Relaxed structures: Hg0.5625Zn0.4375S0.5Se0.5/Hg0.5Zn0.5S on Zn0.875Mg0.125Se(110)

Each layer is strained to the substrate's lattice, and an alloy is one quasirandom cell.

Bulk Hg0.5625Zn0.4375S0.5Se0.5, strained in its (110) plane (9 Hg, 8 S, 8 Se and 7 Zn atoms), relaxed in r2SCAN+rVV10:
32
Lattice="8.037 0 0 0 11.366 0 0 0 8.3602" pbc="T T T"
Hg 0.061 0.014 0.939
Se 2 4.026 0.923
Hg 3.982 5.808 0.949
S 6.029 9.876 0.908
Hg 4.015 0.071 1.056
Hg 0.123 5.887 1.063
Se 2.051 9.676 1.068
Se 6.085 4.221 1.166
Hg 1.982 2.749 3.221
S 0.089 7.287 3.162
Hg 5.989 8.705 3.166
S 8.028 1.148 3.265
S 4.006 1.167 3.315
Hg 6.024 2.69 3.329
Se 3.89 7.104 3.269
Zn 1.971 8.596 3.296
S 5.923 4.365 5.23
Zn 4.055 5.695 5.243
Hg 8.009 5.778 5.168
S 1.993 9.95 5.224
Zn 3.992 11.2 5.203
Zn 0.029 11.283 5.241
Se 2.098 4.25 5.369
S 6.042 10.067 5.353
S 0.08 1.336 7.113
Se 3.92 1.334 7.137
Se 4.044 7.259 7.127
Zn 1.928 2.7 7.24
Zn 2.033 8.643 7.183
Hg 6.067 2.88 7.303
Se 8.015 7.366 7.267
Zn 6.001 8.726 7.267

Bulk Hg0.5Zn0.5S, strained in its (110) plane (8 Hg, 16 S and 8 Zn atoms), relaxed in r2SCAN+rVV10:
32
Lattice="8.037 0 0 0 11.366 0 0 0 7.8869" pbc="T T T"
S 6.011 4.124 0.86
Hg 7.978 5.747 0.92
Hg 4.051 5.793 0.919
S 2.14 9.956 0.858
Zn 4.055 11.275 0.944
Hg 7.974 11.26 0.932
S 2.008 4.274 0.986
S 5.876 9.808 0.985
S 4.032 1.117 2.956
Hg 2.077 2.746 3.018
Hg 5.983 2.785 3.018
S 7.907 7.277 2.961
Hg 2.065 8.576 3.015
Zn 5.999 8.597 3.006
S 0.002 1.271 3.079
S 4.176 7.132 3.088
S 2.145 4.427 4.946
S 6.028 9.962 4.931
Hg 7.979 5.693 4.976
Zn 4.047 5.767 4.974
Zn 4.057 11.276 4.964
Zn 7.996 11.287 4.961
S 5.865 4.276 5.086
S 2.007 10.105 5.069
S 7.903 1.418 6.755
S 4.019 7.294 6.751
S 4.176 1.262 6.898
Hg 2.075 2.697 6.866
Zn 5.992 2.756 6.87
S 0.002 7.429 6.886
Zn 2.042 8.603 6.856
Zn 5.999 8.598 6.854

A superlattice of the two layers (34 Hg, 48 S, 16 Se and 30 Zn atoms), relaxed in r2SCAN:
128
Lattice="8.037 0 0 0 11.366 0 0 0 32.4941" pbc="T T T"
S 6.005 9.788 0.932
Hg 4.05 0.059 0.989
Se 6.064 4.129 0.96
Hg 4.044 5.837 0.98
Hg 0.017 5.906 1.047
Hg 8.015 11.359 1.027
Se 1.998 4.165 1.137
Se 2.037 9.733 1.143
Hg 6.003 2.777 3.222
S 0.079 7.301 3.165
S 4.03 1.165 3.282
S 7.998 1.184 3.31
Hg 1.996 2.708 3.338
Se 3.903 7.127 3.294
Zn 1.97 8.609 3.332
Hg 5.998 8.734 3.267
S 5.917 4.373 5.191
Hg 7.999 5.797 5.175
S 1.994 9.977 5.245
Zn 3.99 11.249 5.212
Zn 4.052 5.712 5.26
Zn 0.029 11.319 5.278
Se 2.094 4.279 5.431
S 6.038 10.11 5.409
S 0.089 1.363 7.147
Se 4.047 7.276 7.142
Se 3.914 1.348 7.172
Zn 2.037 8.662 7.193
Zn 1.933 2.731 7.297
Hg 6.063 2.892 7.26
Se 8.016 7.387 7.275
Zn 6 8.747 7.309
Hg 0.042 0.02 9.314
Se 2.008 4.055 9.33
Hg 3.995 5.829 9.325
S 6.026 9.874 9.32
Hg 0.118 5.903 9.424
Se 2.049 9.7 9.432
Hg 4.023 0.08 9.461
Se 6.089 4.233 9.494
S 0.105 7.284 11.542
S 8.018 1.178 11.62
Hg 1.979 2.76 11.615
Se 3.901 7.122 11.637
Zn 1.976 8.611 11.649
Hg 6.016 8.704 11.599
S 4.024 1.204 11.715
Hg 6.03 2.749 11.682
S 2.001 9.985 13.548
S 5.94 4.386 13.617
Zn 4.059 5.707 13.603
Hg 0.002 5.795 13.574
Zn 0.037 11.321 13.592
Zn 3.993 11.257 13.616
Se 2.123 4.242 13.764
S 6.046 10.107 13.755
S 0.122 1.371 15.458
Se 4.038 7.274 15.48
Zn 2.067 8.724 15.522
Hg 6.028 2.771 15.6
Se 0.008 7.433 15.639
Se 3.905 1.234 15.675
Zn 1.984 2.746 15.694
Zn 5.994 8.736 15.653
S 2.003 4.132 17.543
S 2.139 9.909 17.522
Hg 0.017 5.723 17.632
Hg 4.012 5.742 17.614
Hg 8.02 11.296 17.571
S 6.033 4.188 17.701
S 5.901 9.855 17.704
Zn 4.027 11.234 17.717
S 4.014 1.098 19.695
Hg 2.065 2.738 19.664
S 7.906 7.25 19.668
Hg 2.043 8.557 19.705
Zn 5.996 8.568 19.682
S 0.005 1.234 19.769
Hg 5.985 2.726 19.766
S 4.157 7.116 19.774
S 2.146 4.403 21.599
S 6.023 9.929 21.624
Hg 7.979 5.668 21.685
Zn 4.049 5.758 21.668
Zn 4.054 11.247 21.689
Zn 7.99 11.26 21.662
S 5.86 4.263 21.809
S 2.004 10.075 21.771
S 7.896 1.395 23.455
Hg 2.064 2.685 23.525
S 4.016 7.266 23.459
S 4.17 1.249 23.601
Zn 5.988 2.746 23.588
S 0 7.403 23.588
Zn 2.04 8.581 23.562
Zn 5.997 8.574 23.551
S 6.012 4.104 25.47
S 1.999 4.249 25.549
Hg 7.974 5.736 25.516
Hg 4.042 5.768 25.524
S 2.142 9.927 25.458
Hg 7.987 11.246 25.53
Zn 4.053 11.25 25.518
S 5.881 9.796 25.561
S 4.027 1.085 27.523
S 7.91 7.282 27.543
Hg 2.083 2.723 27.574
Hg 5.994 2.733 27.61
Hg 2.062 8.582 27.648
Zn 5.997 8.591 27.583
S 0.017 1.231 27.701
S 4.173 7.131 27.682
S 2.148 4.435 29.487
S 6.026 9.938 29.521
Zn 4.056 11.252 29.533
S 5.881 4.281 29.642
Hg 7.986 5.696 29.551
Zn 4.057 5.763 29.57
Zn 7.999 11.256 29.597
S 2.014 10.075 29.738
S 4.144 1.378 31.331
S 7.885 1.389 31.386
Hg 1.991 2.761 31.418
Zn 6.002 2.778 31.421
S 4.028 7.265 31.369
Zn 6.004 8.578 31.443
S 8.031 7.376 31.482
Zn 2.035 8.535 31.497
